Relaxed structures: P63/mmc Ta4AlC3(0001) on R-3c Ga2O3(01-12)

10 cells of Ta4AlC3(0001) on 3 of Ga2O3(01-12), with [1-100] along [01-1-1]; the film is strained by −1.5% and −4.1% in the plane and +2.7% along its normal. The learned potential PET-MAD placed the film on the substrate, for up to three pairs of terminations. DFT then relaxed up to 6 Å on each side of the interface, with the rest of the substrate held and the rest of the film rigid, and the same atoms of each slab alone.

The interface (10 Al, 30 C, 60 Ga, 90 O and 40 Ta atoms), relaxed in r2SCAN+rVV10:
230
Lattice="0 5.3197 0 -14.9564 0 0 0 0 43.2" pbc="T T F"
O -13.194 0.865 7.176
O -8.208 0.865 7.176
O -3.223 0.865 7.176
O -14.223 3.525 7.177
O -9.237 3.525 7.177
O -4.252 3.525 7.177
Ga -12.637 2.64 7.602
Ga -7.651 2.64 7.602
Ga -2.666 2.64 7.602
Ga -14.779 5.299 7.601
Ga -9.793 5.299 7.601
Ga -4.808 5.299 7.601
O -10.928 1.434 8.165
O -5.942 1.434 8.165
O -0.957 1.434 8.165
O -11.503 4.095 8.165
O -6.517 4.095 8.165
O -1.532 4.095 8.165
Ga -12.418 0.275 8.977
Ga -7.432 0.275 8.977
Ga -2.447 0.275 8.977
Ga -10.014 2.933 8.977
Ga -5.028 2.933 8.977
Ga -0.043 2.933 8.977
O -13.243 2.186 9.409
O -8.258 2.186 9.409
O -3.272 2.186 9.409
O -14.172 4.846 9.408
O -9.186 4.846 9.408
O -4.201 4.846 9.408
O -11.696 0.429 10.762
O -6.71 0.429 10.762
O -1.725 0.429 10.762
O -10.737 3.087 10.761
O -5.751 3.087 10.761
O -0.766 3.087 10.761
Ga -12.466 2.326 11.134
Ga -7.48 2.326 11.134
Ga -2.495 2.326 11.134
Ga -14.954 4.985 11.131
Ga -9.968 4.985 11.131
Ga -4.983 4.985 11.131
O -13.976 1.133 11.89
O -8.991 1.133 11.89
O -4.005 1.133 11.89
O -13.444 3.793 11.89
O -8.458 3.793 11.89
O -3.473 3.793 11.89
Ga -9.971 2.605 12.655
Ga -4.986 2.605 12.655
Ga 0 2.605 12.655
Ga -12.464 5.265 12.655
Ga -7.478 5.265 12.655
Ga -2.493 5.265 12.655
O -11.707 1.842 12.992
O -6.722 1.842 12.992
O -1.736 1.842 12.992
O -10.727 4.502 12.992
O -5.742 4.502 12.992
O -0.756 4.502 12.992
O -13.22 0.101 14.419
O -8.235 0.101 14.419
O -3.249 0.101 14.419
O -14.2 2.76 14.419
O -9.215 2.76 14.419
O -4.229 2.76 14.419
Ga -12.464 1.997 14.757
Ga -7.478 1.997 14.757
Ga -2.493 1.997 14.757
Ga -9.971 4.657 14.757
Ga -4.986 4.657 14.757
Ga 0 4.657 14.757
O -10.951 0.809 15.521
O -5.966 0.809 15.521
O -0.98 0.809 15.521
O -11.484 3.469 15.521
O -6.498 3.469 15.521
O -1.513 3.469 15.521
Ga -9.971 2.281 16.285
Ga -4.986 2.281 16.285
Ga 0 2.281 16.285
Ga -12.464 4.941 16.285
Ga -7.478 4.941 16.285
Ga -2.493 4.941 16.285
O -13.22 1.518 16.623
O -8.235 1.518 16.623
O -3.249 1.518 16.623
O -14.2 4.178 16.623
O -9.215 4.178 16.623
O -4.229 4.178 16.623
O -10.727 2.437 18.05
O -5.742 2.437 18.05
O -0.756 2.437 18.05
O -11.707 5.097 18.05
O -6.722 5.097 18.05
O -1.736 5.097 18.05
Ga -12.464 1.674 18.388
Ga -7.478 1.674 18.388
Ga -2.493 1.674 18.388
Ga -9.971 4.333 18.388
Ga -4.986 4.333 18.388
Ga 0 4.333 18.388
O -13.974 0.495 19.132
O -4.013 0.484 19.134
O -13.437 3.143 19.135
O -3.474 3.155 19.132
O -8.995 0.473 19.213
O -8.455 3.132 19.214
Ga -4.964 1.946 19.901
Ga -9.994 1.953 19.943
Ga -0.018 1.954 19.913
Ga -12.485 4.605 19.901
Ga -7.456 4.613 19.942
Ga -2.475 4.615 19.913
O -11.711 1.198 20.246
O -6.735 1.175 20.221
O -1.75 1.206 20.234
O -10.714 3.836 20.221
O -5.74 3.858 20.247
O -0.744 3.864 20.234
O -4.209 2.127 21.631
O -13.24 4.785 21.63
O -14.24 2.138 21.659
O -3.207 4.796 21.66
Ga -7.475 1.36 21.945
O -9.209 2.148 21.859
Ga -9.975 4.022 21.946
O -8.236 4.803 21.859
Ga -12.591 1.316 21.969
Ga -2.498 1.366 22.017
Ga -14.952 4.026 22.017
Ga -4.857 3.976 21.97
O -10.965 0.099 22.659
O -5.966 0.178 22.679
O -11.485 2.84 22.68
O -6.485 2.759 22.656
O -0.965 0.195 22.771
O -1.53 2.856 22.771
Ga -10.347 1.596 23.603
Ga -5.065 1.628 23.649
Ga -12.386 4.289 23.648
Ga -7.102 4.255 23.604
Ga -0.106 1.735 23.704
Ga -2.387 4.396 23.705
O -3.313 0.869 23.846
O -14.137 3.528 23.846
O -13.054 0.89 23.865
O -4.396 3.548 23.866
O -7.997 1.503 24.622
O -9.454 4.163 24.622
Ta -9.437 0.625 25.94
Ta -12.457 0.689 25.903
Ta -8.015 3.285 25.941
Ta -4.996 3.349 25.903
Ta -6.548 0.703 25.962
Ta -3.506 0.698 25.959
Ta -13.946 3.358 25.959
Ta -10.904 3.363 25.962
Ta -0.528 0.651 26.128
Ta -1.967 3.311 26.128
C -10.974 1.547 27.188
C -13.947 1.573 27.168
C -4.995 1.574 27.211
C -12.458 4.234 27.21
C -6.478 4.207 27.188
C -3.505 4.232 27.168
C -7.985 1.542 27.262
C -2.021 1.513 27.253
C -9.467 4.202 27.262
C -0.475 4.173 27.253
Ta -12.484 2.434 28.516
Ta -6.47 2.451 28.529
Ta -3.481 2.452 28.515
Ta -13.971 5.112 28.515
Ta -10.983 5.111 28.528
Ta -4.968 5.093 28.516
Ta -9.489 2.429 28.552
Ta -0.493 2.434 28.555
Ta -7.963 5.088 28.552
Ta -2.003 5.093 28.555
C -12.462 0.688 29.879
C -9.473 0.673 29.881
C -6.477 0.684 29.875
C -3.503 0.685 29.886
C -0.499 0.674 29.901
C -13.95 3.345 29.886
C -10.975 3.344 29.875
C -7.979 3.333 29.881
C -4.99 3.348 29.879
C -1.997 3.334 29.901
Ta -13.961 1.578 31.224
Ta -10.969 1.578 31.224
Ta -7.978 1.578 31.224
Ta -4.987 1.578 31.224
Ta -1.995 1.578 31.224
Ta -12.465 4.237 31.224
Ta -9.474 4.237 31.224
Ta -6.482 4.237 31.224
Ta -3.491 4.237 31.224
Ta -0.5 4.237 31.224
C -12.466 2.477 32.541
C -9.474 2.477 32.541
C -6.483 2.477 32.541
C -3.492 2.477 32.541
C -0.501 2.477 32.541
C -13.961 5.137 32.541
C -10.97 5.137 32.541
C -7.979 5.137 32.541
C -4.987 5.137 32.541
C -1.996 5.137 32.541
Ta -12.467 0.72 33.794
Ta -9.476 0.72 33.794
Ta -6.484 0.72 33.794
Ta -3.493 0.72 33.794
Ta -0.502 0.72 33.794
Ta -13.963 3.38 33.794
Ta -10.971 3.38 33.794
Ta -7.98 3.38 33.794
Ta -4.989 3.38 33.794
Ta -1.997 3.38 33.794
Al -13.962 1.606 36.023
Al -10.971 1.606 36.023
Al -7.98 1.606 36.023
Al -4.988 1.606 36.023
Al -1.997 1.606 36.023
Al -12.466 4.266 36.023
Al -9.475 4.266 36.023
Al -6.484 4.266 36.023
Al -3.493 4.266 36.023
Al -0.501 4.266 36.023

The strained slab of P63/mmc Ta4AlC3(0001) alone (10 Al, 30 C and 40 Ta atoms), relaxed in r2SCAN+rVV10:
80
Lattice="0 5.3197 0 -14.9564 0 0 0 0 24" pbc="T T F"
Ta -12.466 0.7 7.024
Ta -9.475 0.7 7.024
Ta -6.484 0.7 7.024
Ta -3.492 0.7 7.024
Ta -0.501 0.7 7.024
Ta -13.962 3.36 7.024
Ta -10.971 3.36 7.024
Ta -7.98 3.36 7.024
Ta -4.988 3.36 7.024
Ta -1.997 3.36 7.024
C -13.962 1.593 8.208
C -10.971 1.593 8.208
C -7.979 1.593 8.208
C -4.988 1.593 8.208
C -1.997 1.593 8.208
C -12.466 4.253 8.208
C -9.475 4.253 8.208
C -6.484 4.253 8.208
C -3.492 4.253 8.208
C -0.501 4.253 8.208
Ta -12.466 2.489 9.527
Ta -9.475 2.488 9.527
Ta -6.484 2.488 9.527
Ta -3.492 2.488 9.527
Ta -0.501 2.488 9.527
Ta -13.962 5.148 9.527
Ta -10.97 5.148 9.527
Ta -7.979 5.148 9.527
Ta -4.988 5.148 9.527
Ta -1.997 5.148 9.527
C -12.466 0.724 10.889
C -9.475 0.724 10.889
C -6.484 0.724 10.889
C -3.492 0.724 10.889
C -0.501 0.724 10.889
C -13.962 3.384 10.889
C -10.97 3.384 10.889
C -7.979 3.384 10.889
C -4.988 3.384 10.889
C -1.997 3.384 10.889
Ta -13.961 1.618 12.23
Ta -10.97 1.618 12.23
Ta -7.979 1.618 12.23
Ta -4.988 1.618 12.23
Ta -1.996 1.618 12.23
Ta -12.466 4.278 12.23
Ta -9.475 4.278 12.23
Ta -6.483 4.278 12.23
Ta -3.492 4.278 12.23
Ta -0.501 4.278 12.23
C -12.467 2.517 13.547
C -9.475 2.517 13.547
C -6.484 2.517 13.547
C -3.493 2.517 13.547
C -0.501 2.517 13.547
C -13.962 5.177 13.547
C -10.971 5.177 13.547
C -7.98 5.177 13.547
C -4.988 5.177 13.547
C -1.997 5.177 13.547
Ta -12.468 0.761 14.8
Ta -9.476 0.761 14.8
Ta -6.485 0.761 14.8
Ta -3.494 0.761 14.8
Ta -0.503 0.761 14.8
Ta -13.964 3.421 14.8
Ta -10.972 3.421 14.8
Ta -7.981 3.421 14.8
Ta -4.99 3.421 14.8
Ta -1.998 3.421 14.8
Al -13.963 1.646 17.029
Al -10.972 1.646 17.029
Al -7.98 1.646 17.029
Al -4.989 1.646 17.029
Al -1.998 1.646 17.029
Al -12.467 4.306 17.029
Al -9.476 4.306 17.029
Al -6.485 4.306 17.029
Al -3.493 4.306 17.029
Al -0.502 4.306 17.029

The interface (10 Al, 30 C, 60 Ga, 90 O and 40 Ta atoms), relaxed in r2SCAN+rVV10:
230
Lattice="0 5.3197 0 -14.9564 0 0 0 0 43.2" pbc="T T F"
O -13.194 0.865 7.253
O -8.208 0.865 7.253
O -3.223 0.865 7.253
O -14.223 3.525 7.254
O -9.237 3.525 7.254
O -4.252 3.525 7.254
Ga -12.637 2.64 7.679
Ga -7.651 2.64 7.679
Ga -2.666 2.64 7.679
Ga -14.779 5.299 7.678
Ga -9.793 5.299 7.678
Ga -4.808 5.299 7.678
O -10.928 1.434 8.243
O -5.942 1.434 8.243
O -0.957 1.434 8.243
O -11.503 4.095 8.242
O -6.517 4.095 8.242
O -1.532 4.095 8.242
Ga -12.418 0.275 9.054
Ga -7.432 0.275 9.054
Ga -2.447 0.275 9.054
Ga -10.014 2.933 9.054
Ga -5.028 2.933 9.054
Ga -0.043 2.933 9.054
O -13.243 2.186 9.486
O -8.258 2.186 9.486
O -3.272 2.186 9.486
O -14.172 4.846 9.485
O -9.186 4.846 9.485
O -4.201 4.846 9.485
O -11.696 0.429 10.839
O -6.71 0.429 10.839
O -1.725 0.429 10.839
O -10.737 3.087 10.839
O -5.751 3.087 10.839
O -0.766 3.087 10.839
Ga -12.466 2.326 11.211
Ga -7.48 2.326 11.211
Ga -2.495 2.326 11.211
Ga -14.954 4.985 11.209
Ga -9.968 4.985 11.209
Ga -4.983 4.985 11.209
O -13.976 1.133 11.967
O -8.991 1.133 11.967
O -4.005 1.133 11.967
O -13.444 3.793 11.967
O -8.458 3.793 11.967
O -3.473 3.793 11.967
Ga -9.971 2.605 12.732
Ga -4.986 2.605 12.732
Ga 0 2.605 12.732
Ga -12.464 5.265 12.732
Ga -7.478 5.265 12.732
Ga -2.493 5.265 12.732
O -11.707 1.842 13.069
O -6.722 1.842 13.069
O -1.736 1.842 13.069
O -10.727 4.502 13.069
O -5.742 4.502 13.069
O -0.756 4.502 13.069
O -13.22 0.101 14.497
O -8.235 0.101 14.497
O -3.249 0.101 14.497
O -14.2 2.76 14.497
O -9.215 2.76 14.497
O -4.229 2.76 14.497
Ga -12.464 1.997 14.834
Ga -7.478 1.997 14.834
Ga -2.493 1.997 14.834
Ga -9.971 4.657 14.834
Ga -4.986 4.657 14.834
Ga 0 4.657 14.834
O -10.951 0.809 15.598
O -5.966 0.809 15.598
O -0.98 0.809 15.598
O -11.484 3.469 15.598
O -6.498 3.469 15.598
O -1.513 3.469 15.598
Ga -9.971 2.281 16.363
Ga -4.986 2.281 16.363
Ga 0 2.281 16.363
Ga -12.464 4.941 16.363
Ga -7.478 4.941 16.363
Ga -2.493 4.941 16.363
O -13.22 1.518 16.7
O -8.235 1.518 16.7
O -3.249 1.518 16.7
O -14.2 4.178 16.7
O -9.215 4.178 16.7
O -4.229 4.178 16.7
O -10.727 2.437 18.128
O -5.742 2.437 18.128
O -0.756 2.437 18.128
O -11.707 5.097 18.128
O -6.722 5.097 18.128
O -1.736 5.097 18.128
Ga -12.464 1.674 18.465
Ga -7.478 1.674 18.465
Ga -2.493 1.674 18.465
Ga -9.971 4.333 18.465
Ga -4.986 4.333 18.465
Ga 0 4.333 18.465
O -4.016 0.501 19.233
O -13.439 3.146 19.24
O -3.479 3.138 19.232
O -13.971 0.47 19.253
O -8.99 0.479 19.252
O -8.449 3.15 19.252
Ga -0.012 1.934 19.945
Ga -9.938 1.957 20.026
Ga -5.011 1.964 20.031
Ga -12.419 4.601 19.987
Ga -7.461 4.615 20.049
Ga -2.547 4.628 19.976
O -0.792 3.844 20.223
O -11.699 1.173 20.302
O -6.736 1.182 20.35
O -1.732 1.204 20.318
O -10.709 3.844 20.338
O -5.717 3.846 20.342
O -14.146 2.18 21.728
O -3.226 4.797 21.747
O -9.21 2.113 21.811
O -4.217 2.128 21.828
O -13.25 4.784 21.802
O -8.233 4.769 21.846
Ga -0.021 4.052 21.863
Ga -12.438 1.348 22.04
Ga -2.544 1.32 22.081
Ga -9.936 3.975 22.139
Ga -4.914 4.002 22.14
Ga -7.494 1.334 22.157
O -0.915 0.145 22.684
O -11.488 2.79 22.748
O -1.393 2.849 22.727
O -11.043 0.129 22.807
O -5.954 0.127 22.805
O -6.437 2.791 22.815
Ga -0.116 1.638 23.421
Ga -12.384 4.259 23.611
Ga -5.044 1.588 23.726
Ga -7.369 4.25 23.744
Ga -10.125 1.624 23.792
Ga -2.197 4.341 23.806
O -2.931 0.943 24.036
O -8.263 1.001 24.113
O -13.483 1.091 24.136
O -9.385 3.628 24.106
O -3.997 3.669 24.116
O -0.69 1.949 25.363
Al -2.401 1.155 25.784
Al -14.005 1.109 25.887
Al -8.171 1.169 25.922
Al -9.677 3.846 25.893
Al -3.952 3.771 25.92
Al -0.843 3.901 25.914
Al -11.105 1.261 26.034
Al -12.744 3.791 25.999
Al -5.337 1.199 26.082
Al -6.77 3.877 26.077
Ta -14.25 4.765 28.132
Ta -12.729 2.108 28.165
Ta -9.722 2.128 28.207
Ta -6.756 2.119 28.212
Ta -3.745 2.112 28.157
Ta -0.766 2.103 28.223
Ta -11.241 4.779 28.161
Ta -8.259 4.785 28.196
Ta -5.261 4.774 28.2
Ta -2.271 4.778 28.154
C -12.738 0.338 29.401
C -6.753 0.342 29.435
C -0.773 0.337 29.41
C -9.755 0.355 29.423
C -3.759 0.355 29.41
C -14.231 3.003 29.407
C -11.239 3.008 29.414
C -8.242 3.026 29.438
C -5.247 2.998 29.424
C -2.259 3.006 29.406
Ta -14.23 1.233 30.714
Ta -11.243 1.241 30.716
Ta -8.248 1.244 30.727
Ta -5.251 1.24 30.72
Ta -2.266 1.239 30.719
Ta -12.744 3.894 30.705
Ta -9.749 3.907 30.721
Ta -6.75 3.903 30.728
Ta -3.751 3.896 30.713
Ta -0.769 3.903 30.709
C -12.735 2.138 32.068
C -9.743 2.138 32.068
C -6.752 2.138 32.068
C -3.761 2.138 32.068
C -0.769 2.138 32.068
C -14.23 4.798 32.068
C -11.239 4.798 32.068
C -8.248 4.798 32.068
C -5.256 4.798 32.068
C -2.265 4.798 32.068
Ta -12.734 0.378 33.422
Ta -9.743 0.378 33.422
Ta -6.752 0.378 33.422
Ta -3.761 0.378 33.422
Ta -0.769 0.378 33.422
Ta -14.23 3.038 33.422
Ta -11.239 3.038 33.422
Ta -8.247 3.038 33.422
Ta -5.256 3.038 33.422
Ta -2.265 3.038 33.422
C -14.23 1.27 34.731
C -11.239 1.27 34.731
C -8.248 1.27 34.731
C -5.256 1.27 34.731
C -2.265 1.27 34.731
C -12.735 3.93 34.731
C -9.743 3.93 34.731
C -6.752 3.93 34.731
C -3.761 3.93 34.731
C -0.769 3.93 34.731
Ta -12.735 2.161 35.979
Ta -9.744 2.161 35.979
Ta -6.753 2.161 35.979
Ta -3.761 2.161 35.979
Ta -0.77 2.161 35.979
Ta -14.231 4.821 35.979
Ta -11.24 4.821 35.979
Ta -8.248 4.821 35.979
Ta -5.257 4.821 35.979
Ta -2.266 4.821 35.979

The strained slab of P63/mmc Ta4AlC3(0001) alone (10 Al, 30 C and 40 Ta atoms), relaxed in r2SCAN+rVV10:
80
Lattice="0 5.3197 0 -14.9564 0 0 0 0 24" pbc="T T F"
Al -14.345 1.024 6.938
Al -11.353 1.024 6.938
Al -8.362 1.024 6.938
Al -5.371 1.024 6.938
Al -2.38 1.024 6.938
Al -12.849 3.684 6.938
Al -9.858 3.684 6.938
Al -6.867 3.684 6.939
Al -3.875 3.684 6.938
Al -0.884 3.684 6.938
Ta -12.849 1.919 9.232
Ta -9.858 1.919 9.232
Ta -6.867 1.919 9.232
Ta -3.875 1.919 9.232
Ta -0.884 1.919 9.232
Ta -14.345 4.579 9.232
Ta -11.353 4.579 9.232
Ta -8.362 4.579 9.232
Ta -5.371 4.579 9.232
Ta -2.38 4.579 9.232
C -12.849 0.155 10.462
C -9.858 0.155 10.462
C -6.866 0.155 10.462
C -3.875 0.155 10.462
C -0.884 0.155 10.462
C -14.345 2.815 10.462
C -11.353 2.815 10.462
C -8.362 2.815 10.462
C -5.371 2.815 10.462
C -2.38 2.815 10.462
Ta -14.345 1.054 11.766
Ta -11.353 1.054 11.766
Ta -8.362 1.054 11.766
Ta -5.371 1.054 11.766
Ta -2.379 1.054 11.766
Ta -12.849 3.714 11.766
Ta -9.858 3.714 11.766
Ta -6.866 3.714 11.766
Ta -3.875 3.714 11.766
Ta -0.884 3.714 11.766
C -12.849 1.95 13.115
C -9.858 1.95 13.115
C -6.866 1.95 13.115
C -3.875 1.95 13.115
C -0.884 1.95 13.115
C -14.345 4.61 13.115
C -11.353 4.61 13.115
C -8.362 4.61 13.115
C -5.371 4.61 13.115
C -2.38 4.61 13.115
Ta -12.849 0.19 14.47
Ta -9.857 0.19 14.47
Ta -6.866 0.19 14.47
Ta -3.875 0.19 14.47
Ta -0.884 0.19 14.47
Ta -14.344 2.849 14.47
Ta -11.353 2.849 14.47
Ta -8.362 2.849 14.47
Ta -5.37 2.849 14.47
Ta -2.379 2.849 14.47
C -14.344 1.081 15.779
C -11.353 1.081 15.779
C -8.362 1.081 15.779
C -5.371 1.081 15.779
C -2.379 1.081 15.779
C -12.849 3.741 15.779
C -9.858 3.741 15.779
C -6.866 3.741 15.779
C -3.875 3.741 15.779
C -0.884 3.741 15.779
Ta -12.85 1.973 17.027
Ta -9.858 1.973 17.027
Ta -6.867 1.973 17.027
Ta -3.876 1.973 17.027
Ta -0.884 1.973 17.027
Ta -14.345 4.633 17.027
Ta -11.354 4.633 17.027
Ta -8.363 4.633 17.027
Ta -5.371 4.633 17.027
Ta -2.38 4.633 17.027
